Relaxed structures: amorphous SiO2/HfO2 with an oxide layer of 50% Sr and 50% U

Each slab has the added oxide between SiO2 below and HfO2 above. Learned potentials melted, quenched and relaxed it. DFT then relaxed only its middle, for up to 12 steps.

A slab (Hf24O112Si24Sr4U4), relaxed in r2SCAN:
168
Lattice="10.5 0 0 0 10.5 0 0 0 30" pbc="T T F"
O 8.393 4.509 5.318
O 8.244 7.063 5.308
O 7.973 9.884 5.393
O 0.347 5.81 5.529
O 7.394 2.097 5.66
O 5.726 4.216 5.793
O 3.001 4.612 5.822
Si 9.213 5.822 5.844
O 9.852 1.128 5.996
Si 7.237 3.66 6.097
Si 8.273 8.459 6.149
Si 8.248 0.815 6.169
O 0.649 3.451 6.24
Si 1.443 4.853 6.333
O 4.195 2.248 6.429
Si 4.308 3.884 6.516
O 9.821 8.393 6.586
Si 0.405 1.994 6.876
O 1.873 1.411 7.127
O 1.326 9.439 7.396
Si 3.43 1.327 7.517
O 9.158 5.789 7.471
O 7.431 8.527 7.565
O 3.8 10.243 7.621
O 7.784 0.582 7.723
O 7.485 3.846 7.71
O 1.698 5.361 7.863
Si 0.031 8.687 7.989
O 4.382 4.26 8.12
O 3.086 7.684 8.184
Si 2.68 9.255 8.244
O 10.147 2.132 8.272
Si 8.338 4.94 8.568
Si 7.905 9.722 8.603
Si 1.965 6.646 8.802
O 0.535 7.417 8.859
O 9.495 9.501 8.933
O 3.798 1.893 8.989
O 7.356 6.042 9.243
Si 4.027 3.438 9.487
O 2.41 9.781 9.732
O 9.127 4.256 9.815
Sr 0.528 0.831 9.874
O 7.083 9.988 9.956
O 2.646 3.736 10.341
O 2.592 6.393 10.294
O 5.257 3.441 10.535
O 5.249 6.684 10.576
Si 6.845 6.522 10.695
Sr 4.484 10.089 10.876
O 7.581 7.837 11.235
Si 8.948 4.745 11.331
Si 3.795 6.755 11.378
O 9.915 6.029 11.541
O 7.433 5.283 11.69
O 9.291 1.022 11.795
O 1.015 2.217 11.824
O 6.092 1.303 11.915
Si 2.292 3.291 11.888
Si 5.258 2.651 11.988
O 3.689 8.158 12.102
O 9.779 8.817 12.136
U 7.79 9.927 12.055
O 3.619 2.37 12.264
O 9.228 3.577 12.432
O 3.924 5.505 12.442
Si 9.825 7.265 12.575
Si 10.076 2.184 12.658
O 6.186 9.384 12.791
O 1.641 4.353 12.909
O 5.698 3.689 13.16
O 8.552 6.974 13.635
O 0.617 7.177 13.559
Si 4.698 4.873 13.725
O 8.423 10.26 14.01
O 10.35 1.846 14.213
O 5.732 5.988 14.339
Sr 0.361 9.401 14.444
U 7.814 5.346 14.564
Sr 4.686 8.603 14.603
O 3.58 4.134 14.665
U 1.46 5.528 14.747
O 10.115 4.82 14.762
O 2.867 6.669 14.929
O 2.426 10.095 14.982
O 7.205 3.802 15.381
Si 7.982 10.281 15.635
O 6.592 9.602 15.778
O 8.26 1.373 16.116
Hf 10.26 2.391 16.22
O 1.469 3.61 16.247
O 8.228 6.22 16.261
O 9.292 9.57 16.366
O 5.159 2.414 16.515
Si 2.713 10.186 16.547
O 4.517 5.08 16.706
O 0.905 6.375 16.727
U 3.527 3.39 16.829
O 4.17 9.592 16.82
O 2.624 1.268 17.068
O 9.141 3.703 17.102
Hf 7.071 2.593 17.35
O 1.571 9.288 17.438
Hf 9.689 5.588 17.724
O 0.181 1.203 17.759
O 6.429 4.352 18.155
Hf 10.14 9.709 18.207
O 6.219 0.758 18.278
Hf 5.065 6.15 18.419
O 6.371 7.786 18.502
O 3.05 5.402 18.604
Hf 1.835 7.04 18.561
O 10.037 7.679 18.594
O 3.727 7.762 18.649
Hf 4.929 9.516 18.712
O 0.575 4.918 18.944
O 3.037 2.944 18.954
O 8.076 2.49 19.139
Hf 1.908 1.206 19.188
O 8.386 5.811 19.256
O 3.402 0.016 19.421
O 8.474 9.82 19.422
Hf 8.013 7.768 19.694
Hf 7.118 0.892 20.013
O 0.557 10.252 20.031
Hf 7.19 4.235 20.077
Hf 2.107 4.359 20.169
O 5.498 5.68 20.202
O 5.91 2.665 20.358
O 1.607 6.541 20.529
O 5.952 9.683 20.534
O 1.132 2.586 20.561
O 7.23 7.064 21.371
O 9.507 8.024 21.453
O 8.869 3.957 21.644
O 3.86 4.431 21.871
Hf 10.285 9.961 21.945
O 6.491 1.049 21.98
O 3.878 1.051 22.031
O 9.198 1.153 22.009
O 6.389 4.496 21.99
O 3.928 7.901 21.995
O 1.106 4.523 22.214
Hf 0.437 6.52 22.197
Hf 5.368 2.777 22.367
Hf 5.474 6.311 22.397
O 1.178 0.864 22.539
Hf 0.036 2.721 22.474
O 1.2 8.468 22.744
Hf 5.275 9.99 22.71
Hf 8.049 7.732 23.069
O 6.074 8.259 23.199
Hf 7.96 4.424 23.392
O 9.353 6.157 23.404
Hf 7.828 1.111 23.545
Hf 2.654 4.526 23.517
O 8.788 9.632 23.507
Hf 2.753 1.247 23.678
Hf 2.894 7.873 23.654
O 4.001 2.847 23.907
O 6.722 2.863 23.875
O 4.079 6.139 23.916
O 6.923 6.098 23.894
O 9.197 2.78 24.027
O 1.625 6.282 23.958
O 1.523 2.856 24.079
O 3.455 9.828 24.102
O 6.212 0.168 24.285

A slab (Hf24O112Si24Sr4U4), relaxed in r2SCAN:
168
Lattice="10.5 0 0 0 10.5 0 0 0 30" pbc="T T F"
O 4.413 2.258 5.496
O 3.94 5.146 5.546
O 2.058 3.404 5.685
O 4.41 7.723 5.8
O 5.436 10.142 5.888
O 2.868 0.084 5.957
Si 3.628 3.621 6.03
O 1.858 6.798 5.955
O 9.622 7.086 6.004
Si 4.308 0.776 6.245
O 0.536 1.276 6.194
O 7.02 7.79 6.162
Si 3.434 6.524 6.282
O 0.703 9.109 6.375
O 10.113 3.799 6.526
Si 5.616 8.594 6.451
Si 0.883 2.815 6.614
O 7.891 5.193 6.635
Si 0.564 7.515 6.632
Si 1.424 10.497 6.693
Si 8.194 6.815 6.756
O 8.135 2.381 7.347
Si 8.693 3.921 7.299
O 3.928 3.719 7.619
O 4.317 1.161 7.836
O 3.536 6.479 7.892
O 1.507 2.741 8.13
O 5.439 8.671 8.068
O 0.491 7.145 8.228
O 1.609 0.13 8.315
O 8.406 7.182 8.336
O 6.822 0.281 8.365
Si 7.302 1.797 8.631
Si 4.563 2.6 8.573
O 6.127 2.892 8.671
O 8.848 4.271 8.86
Si 1.221 1.483 9.117
Si 6.03 9.64 9.218
Si 9.74 7.282 9.275
O 10.136 1.386 9.371
Si 4.053 6.485 9.385
O 5.604 5.935 9.547
O 4.066 2.553 10.14
O 9.859 8.594 10.125
O 4.797 10.214 10.135
O 7.833 1.842 10.162
O 3.074 5.462 10.171
O 3.991 7.822 10.252
O 7.003 8.961 10.332
Si 9.002 4.655 10.385
O 9.774 6.051 10.413
O 1.797 1.554 10.62
Si 9.349 1.89 10.675
O 7.513 4.651 11.017
Si 6.227 5.59 10.997
O 9.789 3.422 11.095
Si 4.035 9.169 11.174
Si 3.028 2.285 11.36
Si 3.352 5.14 11.72
O 2.663 9.53 11.796
O 5.012 4.927 11.886
O 6.705 6.878 11.886
Si 6.763 8.522 11.87
O 9.591 1.04 12.002
O 2.583 3.732 11.96
Sr 0.362 9.354 12.004
O 5.23 8.903 12.343
O 3.339 1.515 12.781
O 2.924 6.143 12.863
O 7.811 9.015 12.994
O 9.385 3.928 13.813
U 9.63 2.111 13.969
Sr 5.199 6.411 13.976
O 1.284 2.636 14.186
Sr 1.179 5.215 14.2
O 10.052 7.878 14.25
Si 2.721 1.863 14.27
O 10.118 0.264 14.417
O 7.748 1.814 14.685
U 8.691 8.836 15.031
O 3.802 2.717 15.078
O 7.414 6.96 15.056
O 2.426 0.573 15.27
O 4.244 7.89 15.574
O 6.205 4.637 15.713
O 3.569 5.302 15.78
Sr 4.754 10.196 15.766
O 7.361 9.912 15.879
O 1.728 7.079 15.995
O 10.047 5.103 16.229
O 9.851 2.095 16.33
Si 3.322 6.831 16.327
Hf 0.887 0.788 16.635
Hf 4.69 3.707 16.57
U 7.775 5.651 16.625
Hf 7.647 1.651 16.686
O 5.73 1.95 16.846
O 10.11 9.709 16.762
O 8.966 7.523 16.881
Hf 0.285 6.733 17.274
O 8.085 3.501 17.373
O 1.323 2.452 17.855
Hf 10.176 3.688 17.908
O 3.553 6.833 17.916
O 6.535 6.28 18.028
O 4.309 10.116 18.145
O 8.29 0.593 18.362
O 1.094 0.089 18.537
O 4.626 4.304 18.534
O 1.055 5.271 18.488
O 8.992 5.52 18.468
Hf 9.736 9.547 18.841
O 0.608 7.883 18.933
Hf 4.698 6.372 19.46
O 8.499 8.258 19.64
O 9.875 2.69 19.668
O 5.77 8.103 19.668
Hf 1.226 1.569 19.899
O 6.449 2.713 20.032
U 4.505 9.558 19.956
O 2.954 2.528 20.105
Hf 8.153 6.435 20.067
Hf 1.45 6.489 20.117
Hf 7.964 1.527 20.155
O 3.235 7.836 20.189
Hf 4.62 3.428 20.352
O 9.933 0.212 20.542
O 2.881 0.065 20.608
O 6.497 0.128 20.628
O 3.196 5.291 20.574
O 6.327 5.477 20.591
O 10.04 5.826 20.694
O 1.218 1.525 22.237
O 4.72 1.522 22.235
O 8.22 1.522 22.235
O 1.218 6.775 22.244
O 4.718 6.773 22.239
O 8.223 6.772 22.242
O 1.221 4.249 22.437
O 4.72 4.248 22.435
O 8.223 4.247 22.434
O 1.221 9.498 22.434
O 4.721 9.497 22.431
O 8.225 9.496 22.434
Hf 2.971 0.112 22.72
Hf 6.474 0.11 22.719
Hf 9.972 0.112 22.721
Hf 2.97 5.363 22.727
Hf 6.472 5.361 22.725
Hf 9.971 5.363 22.728
Hf 1.22 2.775 23.823
Hf 4.72 2.773 23.82
Hf 8.221 2.773 23.821
Hf 1.221 8.028 23.827
Hf 4.722 8.026 23.823
Hf 8.223 8.025 23.825
O 2.973 1.481 24.19
O 6.471 1.481 24.188
O 9.968 1.48 24.193
O 6.471 3.921 24.248
O 2.977 6.732 24.199
O 6.469 6.733 24.194
O 9.969 6.73 24.203
O 2.97 9.174 24.247
O 6.473 9.174 24.246
O 9.973 9.172 24.25
O 2.97 3.921 24.25
O 9.971 3.92 24.25

A slab (Hf24O112Si24Sr4U4), relaxed in r2SCAN:
168
Lattice="10.5 0 0 0 10.5 0 0 0 30" pbc="T T F"
O 0.461 9.756 5.25
O 0.655 1.933 5.355
O 9.621 7.134 5.445
O 3.019 0.403 5.682
O 9.746 4.379 5.749
Si 1.363 0.512 5.859
Si 9.87 8.713 5.943
O 8.379 9.39 5.933
Si 10.28 2.947 6.34
Si 9.252 5.818 6.393
O 5.738 10.232 6.362
Si 4.124 10.233 6.74
O 7.651 5.815 6.798
O 3.642 8.702 6.8
O 8.962 2.128 6.878
O 4.944 6.432 6.876
Si 7.14 9.61 6.99
O 2.16 6.698 7.339
O 0.056 8.493 7.396
O 1.25 0.537 7.475
Si 3.674 7.267 7.511
Si 6.43 6.566 7.591
O 0.745 3.134 7.655
O 10.139 5.967 7.749
O 6.796 8.162 7.654
Si 0.728 7.141 7.991
O 7.773 0.113 8.104
O 4.055 0.388 8.233
Si 8.644 1.46 8.33
Si 0.999 1.764 8.512
O 6.143 5.999 9.112
O 3.961 7.389 9.106
O 10.046 1.391 9.201
O 5.268 2.317 9.189
O 7.84 2.679 9.179
O 2.342 1.806 9.392
O 1.058 7.356 9.54
Si 3.997 1.296 9.63
Si 4.652 6.1 9.841
O 3.576 4.793 9.868
Si 6.489 2.773 10.111
O 4.631 0.045 10.606
Sr 9.407 4.789 10.803
O 9.274 7.077 10.778
O 6.287 4.19 10.966
Si 0.319 7.35 11.014
O 3.833 2.328 11.133
Si 3.104 3.764 11.066
O 6.878 1.753 11.329
O 1.471 3.438 11.324
O 4.987 6.298 11.39
O 0.755 8.783 11.705
O 0.937 6.149 11.906
Si 4.67 10.086 12.134
O 1.048 0.769 12.212
Si 5.381 4.902 12.271
Si 0.988 2.345 12.448
O 3.723 4.457 12.465
O 3.156 9.756 12.54
O 5.558 8.775 12.596
Si 1.552 9.778 12.65
Si 6.423 1.951 12.846
O 9.968 2.754 12.86
O 8.383 5.197 13.02
O 5.224 0.853 13.128
O 5.793 3.429 13.245
O 5.822 5.977 13.545
O 2.011 2.622 13.713
O 7.678 1.702 13.802
Si 5.477 7.636 13.783
Sr 1.9 6.369 14
Si 9.123 2.288 14.234
O 1.344 9.301 14.206
U 3.81 2.59 14.559
O 4.071 7.851 14.574
U 8.146 5.692 14.754
O 9.763 6.795 14.831
O 6.737 7.853 14.842
O 9.878 1.155 15.06
O 3.478 0.386 15.194
O 9.003 3.627 15.177
O 3.393 4.676 15.294
O 5.228 2.467 15.618
Sr 9.888 9.266 15.618
U 2.87 9.3 15.968
O 2.557 2.618 16.344
O 1.98 7.759 16.374
O 7.767 6.075 16.613
Si 2.873 4.175 16.757
Sr 0.149 2.508 16.884
O 7.888 9.19 17.023
U 6.399 8.036 17.078
O 1.315 10.336 17.095
O 1.463 4.798 17.244
O 4.992 6.841 17.236
O 4.887 9.602 17.19
O 3.954 4.153 17.919
O 9.958 1.278 18.943
O 9.898 3.988 18.924
O 2.973 9.138 18.931
O 3.053 1.189 19.036
O 6.621 4.088 19.011
O 9.951 6.528 19.041
O 6.7 6.626 19.044
O 9.966 9.274 19.014
O 6.535 1.185 19.058
O 6.527 9.196 19.088
Hf 1.104 5.341 19.18
Hf 4.928 5.323 19.164
O 2.978 6.265 19.203
Hf 1.28 10.348 19.181
Hf 4.723 10.365 19.212
Hf 8.291 5.175 19.43
Hf 8.265 10.413 19.393
O 1.462 3.683 20.303
Hf 6.482 2.604 20.479
Hf 10.038 2.571 20.498
O 4.636 3.729 20.502
Hf 2.986 7.793 20.533
Hf 3.063 2.439 20.587
Hf 10.018 7.884 20.568
Hf 6.507 7.867 20.658
O 1.274 8.957 20.745
O 4.716 8.978 20.738
O 8.289 3.7 20.842
O 8.261 9.006 20.867
O 1.228 1.197 20.963
O 4.792 1.192 20.998
O 8.324 1.191 20.98
O 1.181 6.443 21.011
O 4.866 6.449 20.976
O 8.27 6.438 21.049
O 3.019 2.34 22.677
O 6.521 2.341 22.678
O 10.022 2.339 22.68
O 3.022 7.591 22.675
O 6.525 7.592 22.674
O 10.024 7.592 22.674
O 3.022 5.064 22.873
O 6.52 5.064 22.872
O 10.019 5.064 22.874
O 3.021 10.313 22.87
O 6.524 10.316 22.872
O 10.021 10.312 22.874
Hf 1.271 0.927 23.162
Hf 4.772 0.928 23.16
Hf 8.273 0.929 23.163
Hf 1.271 6.177 23.158
Hf 4.771 6.179 23.159
Hf 8.269 6.178 23.16
Hf 3.021 3.591 24.262
Hf 6.519 3.591 24.262
Hf 10.02 3.591 24.264
Hf 3.021 8.842 24.26
Hf 6.522 8.842 24.26
Hf 10.021 8.839 24.261
O 1.271 2.296 24.635
O 4.771 2.295 24.632
O 8.272 2.297 24.635
O 1.271 7.546 24.629
O 4.774 7.547 24.63
O 8.271 7.546 24.631
O 1.271 4.737 24.685
O 4.771 4.737 24.687
O 8.267 4.737 24.688
O 1.272 9.987 24.688
O 4.771 9.988 24.684
O 8.271 9.988 24.689

A slab (Hf24O112Si24Sr4U4), relaxed in r2SCAN:
168
Lattice="10.5 0 0 0 10.5 0 0 0 30" pbc="T T F"
O 3.448 8.718 5.295
O 0.634 7.739 5.449
O 6.03 9.548 5.425
O 8.596 8.468 5.783
O 4.009 0.845 5.891
Si 2.166 7.961 6.021
Si 4.506 9.771 6.006
O 7.993 0.663 6.056
O 9.42 3.087 6.175
O 2.666 6.396 6.247
Si 7.485 9.611 6.197
O 9.349 5.873 6.266
Si 9.773 7.464 6.339
O 10.472 0.589 6.441
O 3.148 3.468 6.358
Si 9.185 1.55 6.734
Si 3.411 1.947 6.954
Si 9.834 4.478 6.98
Si 2.521 4.906 6.955
O 0.948 4.583 7.129
O 1.863 9.152 7.135
Si 1.078 0.036 7.496
O 2.069 1.305 7.612
O 4.611 9.432 7.604
O 7.209 9.273 7.76
O 10.144 7.732 7.916
O 8.902 1.745 8.334
O 4.399 2.02 8.251
O 3.348 5.159 8.312
O 9.188 4.302 8.468
Si 5.838 8.989 8.558
O 0.243 10.16 8.836
O 5.655 7.423 8.947
Si 10.345 8.649 9.229
Si 8.834 3.004 9.362
Si 4.073 2.017 9.875
O 7.331 3.275 9.89
Si 3.46 4.954 9.907
O 1.127 8.047 10.022
O 5.852 9.769 9.951
O 8.992 8.647 10.146
O 3.273 3.388 10.237
O 4.973 5.347 10.268
Si 6.033 6.537 10.252
O 7.569 6.019 10.365
O 3.166 0.818 10.521
O 9.771 2.845 10.682
O 5.428 1.878 10.754
O 2.413 5.847 10.777
O 10.271 5.996 10.795
Si 1.149 6.808 11.062
Si 6.619 2.829 11.276
Si 8.785 5.942 11.449
O 5.778 7.539 11.5
Si 5.847 9.158 11.453
Si 8.683 8.796 11.742
Si 3.332 0.249 12.039
O 7.294 9.545 12.092
O 7.791 2.182 12.213
O 5.96 3.982 12.199
O 4.528 9.672 12.155
Si 9.236 3.013 12.254
O 8.769 4.626 12.367
O 8.633 7.281 12.394
O 9.921 9.586 12.368
O 1.129 7.502 12.548
O 1.985 10.014 12.51
Si 0.814 9.052 13.029
O 3.703 1.366 13.152
O 10.179 2.666 13.458
U 5.549 4.186 14.253
O 3.642 4.264 14.257
O 0.52 9.234 14.608
Si 4.266 1.077 14.683
O 5.531 2.121 14.818
O 5.272 6.229 14.788
O 7.351 4.262 14.908
O 4.808 10.023 14.851
O 2.576 7.471 15.196
Sr 1.161 2.783 15.317
O 7.849 0.099 15.73
O 3.02 1.278 15.667
Sr 9.019 5.896 15.714
U 3.558 6.067 15.968
O 7.822 8.107 15.964
U 9.378 9.421 16.139
O 2.021 5.024 16.299
Hf 6.067 9.406 16.253
Sr 7.645 2.358 16.442
Sr 2.436 9.582 16.412
O 9.854 3.966 16.746
O 4.988 4.374 16.726
O 10.47 0.528 16.757
O 10.468 7.876 16.808
O 4.78 7.933 16.879
O 5.574 0.623 17.069
O 8.943 6.046 18.442
O 9.041 9.477 18.421
O 3.689 5.977 18.483
O 8.993 2.297 18.596
O 1.04 2.447 18.646
O 3.823 2.469 18.629
O 6.386 9.265 18.569
O 6.378 2.58 18.667
Hf 10.196 4.177 18.656
O 0.956 5.939 18.702
O 6.225 5.987 18.72
O 1.097 9.443 18.723
O 3.82 9.544 18.694
U 4.987 4.224 18.79
Hf 10.306 0.72 18.93
Hf 10.285 7.645 18.915
Hf 4.998 0.733 18.95
Hf 4.962 7.739 18.954
Hf 7.699 5.978 20.135
Hf 7.672 9.421 20.146
Hf 7.734 2.421 20.203
Hf 2.352 2.477 20.182
O 8.776 4.214 20.237
Hf 2.304 5.954 20.181
Hf 2.432 9.489 20.223
O 8.825 0.615 20.409
O 3.564 4.249 20.365
O 3.508 7.677 20.377
O 8.818 7.727 20.365
O 3.505 0.768 20.455
O 1.005 0.733 20.627
O 6.295 0.677 20.555
O 1.044 4.196 20.621
O 6.255 4.221 20.613
O 1.006 7.675 20.629
O 6.272 7.727 20.629
O 2.159 2.462 22.298
O 7.409 2.452 22.299
O 2.162 5.951 22.293
O 7.411 5.954 22.296
O 7.412 9.448 22.298
O 2.161 9.454 22.297
O 4.884 2.452 22.492
O 10.132 2.457 22.489
O 4.886 5.952 22.489
O 10.135 5.954 22.486
O 4.886 9.451 22.489
O 10.137 9.457 22.492
Hf 0.75 0.707 22.782
Hf 6 0.701 22.783
Hf 0.753 4.206 22.779
Hf 6.001 4.203 22.782
Hf 0.753 7.703 22.777
Hf 6.004 7.701 22.782
Hf 3.416 2.453 23.881
Hf 8.666 2.454 23.882
Hf 3.417 5.951 23.878
Hf 8.669 5.952 23.879
Hf 3.417 9.45 23.88
Hf 8.667 9.452 23.881
O 2.125 7.703 24.249
O 2.123 0.709 24.251
O 4.563 0.7 24.305
O 7.373 0.702 24.252
O 9.814 0.705 24.307
O 2.124 4.209 24.255
O 4.566 4.202 24.306
O 7.375 4.206 24.252
O 9.817 4.204 24.305
O 4.566 7.701 24.306
O 7.376 7.703 24.256
O 9.817 7.702 24.302

A slab (Hf24O112Si24Sr4U4), relaxed in r2SCAN:
168
Lattice="10.5 0 0 0 10.5 0 0 0 30" pbc="T T F"
O 6.463 9.793 5.298
O 0.962 0.732 5.351
O 8.982 10.395 5.358
O 8.366 7.775 5.535
O 3.79 0.089 5.579
O 9.45 2.54 5.599
O 7.145 3.904 5.678
O 9.337 5.275 5.908
Si 7.912 9.303 5.877
Si 9.97 1.032 5.959
O 4.889 5.607 5.982
O 4.597 8.189 6.026
Si 5.062 9.721 6.136
Si 2.286 0.317 6.215
O 4.737 3.018 6.222
Si 8.681 3.822 6.246
Si 5.747 4.28 6.413
Si 9.066 6.73 6.59
Si 4.341 6.861 6.887
O 0.046 7.358 6.92
O 1.889 9.407 6.927
O 2.49 1.681 7.089
O 2.732 6.909 7.232
Si 3.699 2.698 7.411
Si 1.471 7.931 7.484
O 7.829 9.237 7.51
O 9.979 0.842 7.575
O 5.452 10.163 7.675
O 8.011 6.479 7.85
O 8.748 3.639 7.866
O 3.157 4.156 7.952
O 6.177 4.528 7.964
O 5.326 6.929 8.196
O 4.516 2.015 8.63
O 0.675 4.201 8.59
Si 6.609 5.971 8.571
Si 6.807 9.943 8.565
O 7.798 0.645 9.101
Si 9.429 0.811 9.098
Si 9.722 3.699 9.137
O 1.264 8.102 9.083
Si 2.139 4.037 9.244
O 9.8 2.225 9.787
O 6.277 9.256 9.915
O 10.262 10.158 9.873
O 2.435 2.585 9.963
Si 3.926 1.895 10.135
O 6.79 5.87 10.15
O 9.147 4.71 10.254
Si 0.618 8.877 10.337
O 2.224 5.175 10.39
O 4.068 0.316 10.486
Si 5.222 9.782 11.033
Si 7.839 5.098 11.118
O 10.133 7.906 11.183
O 4.649 2.692 11.343
O 1.841 9.186 11.382
O 4.414 8.44 11.469
O 7.139 3.803 11.794
Si 1.881 5.407 11.958
Si 2.972 8.331 12.165
O 2.637 6.779 12.342
O 5.938 10.428 12.306
O 8.936 0.88 12.44
O 8.125 6.075 12.355
O 0.362 5.586 12.479
O 2.422 4.107 12.757
U 5.494 3.609 13.054
U 9.722 7.247 13.097
O 8.189 8.572 13.077
O 5.275 5.442 13.297
U 7.818 0.155 13.627
O 3.195 8.951 13.68
O 6.357 2.103 13.902
O 0.751 8.298 14.249
O 3.859 2.997 14.417
Si 2.397 3.764 14.359
Sr 6.49 7.339 14.426
Sr 4.417 0.519 14.496
O 8.961 6.635 14.801
O 6.571 9.863 14.8
O 1.268 2.805 15.011
Si 2.119 8.75 14.953
O 9.233 10.191 15.12
O 2.275 5.155 15.159
O 2.244 10.176 15.732
O 2.676 7.655 15.998
O 4.631 9.366 16.646
O 9.362 1.934 16.656
O 4.601 4.711 16.667
O 4.073 1.802 16.947
Hf 0.655 2.693 16.92
Hf 2.805 5.945 16.911
O 6.578 7.098 16.983
Sr 9.168 5.949 17.059
Hf 9.385 10.451 17.056
O 7.317 4.428 17.177
Si 4.006 3.354 17.401
Hf 3.232 0.021 17.518
O 2.438 3.796 17.535
O 7.565 9.922 17.559
O 1.3 1.092 17.842
O 0.169 8.977 17.78
Hf 6.039 8.837 17.939
O 1.091 6.355 17.969
Hf 6.062 5.491 18.146
O 10.248 3.808 18.438
O 4.079 6.637 18.479
Sr 7.847 2.6 18.647
O 4.841 3.566 18.824
O 4.923 10.395 18.906
O 9.451 0.731 19.025
O 9.117 7.301 19.215
U 0.755 7.868 19.326
O 2.394 9.733 19.308
O 7.426 4.975 19.746
O 6.298 7.387 19.667
Hf 0.662 0.597 19.873
O 2.591 1.712 20.225
Hf 0.329 3.965 20.322
O 2.16 4.464 20.285
O 2.164 7.169 20.439
Hf 4.209 7.085 20.473
Hf 3.963 0.227 20.604
Hf 3.806 3.479 20.622
Hf 8.049 6.557 20.63
O 0.187 9.231 20.777
O 0.023 2.112 21.036
O 9.977 5.579 21.043
O 5.022 1.872 21.108
O 4.825 5.303 21.069
O 4.702 8.902 21.143
O 3.648 0.176 22.731
O 8.901 0.182 22.717
O 3.649 3.666 22.738
O 8.901 3.678 22.717
O 3.651 7.164 22.73
O 8.903 7.176 22.714
O 0.926 0.178 22.926
O 6.171 0.178 22.914
O 0.926 3.676 22.929
O 6.173 3.676 22.92
O 0.929 7.179 22.921
O 6.175 7.174 22.91
Hf 5.054 1.926 23.216
Hf 10.31 1.928 23.209
Hf 5.056 5.424 23.215
Hf 10.312 5.428 23.205
Hf 5.058 8.924 23.208
Hf 10.313 8.928 23.206
Hf 2.393 0.174 24.317
Hf 7.642 0.179 24.299
Hf 2.392 3.673 24.322
Hf 7.645 3.679 24.302
Hf 2.393 7.173 24.315
Hf 7.644 7.178 24.297
O 1.241 1.925 24.746
O 3.685 1.919 24.695
O 6.493 1.928 24.736
O 8.932 1.932 24.674
O 1.241 5.428 24.742
O 3.684 5.423 24.69
O 6.494 5.431 24.736
O 8.933 5.432 24.669
O 1.242 8.926 24.743
O 3.685 8.919 24.678
O 6.493 8.928 24.729
O 8.932 8.929 24.666
